Relaxed crystal structures

Mg3BN3 (P63/mmc), relaxed in r2SCAN:
{"group": "P6_3/mmc", "cell": {"a": 3.493, "c": 16.537}, "sites": [["Mg", "2d", "2/3", "1/3", 0.25], ["Mg", "4f", "1/3", "2/3", 0.1217], ["B", "2a", 0, 0, 0], ["N", "2c", "1/3", "2/3", 0.25], ["N", "4e", 0, 0, 0.081]]}

Mg3BN3 (P63/mmc), relaxed in PBEsol:
{"group": "P6_3/mmc", "cell": {"a": 3.536, "c": 16.033}, "sites": [["Mg", "2b", 0, 0, 0.25], ["Mg", "4f", "1/3", "2/3", 0.1226], ["B", "2a", 0, 0, 0], ["N", "2c", "1/3", "2/3", 0.25], ["N", "4e", 0, 0, 0.0839]]}

MgSnN2 (Pmc21), relaxed in r2SCAN:
{"group": "Pmc2_1", "cell": {"a": 3.396, "b": 5.968, "c": 5.477}, "sites": [["Mg", "2a", 0, 0.334, 0], ["Sn", "2b", 0.5, 0.8341, 0.0035], ["N", "2a", 0, 0.333, 0.384], ["N", "2b", 0.5, 0.8374, 0.3823]]}
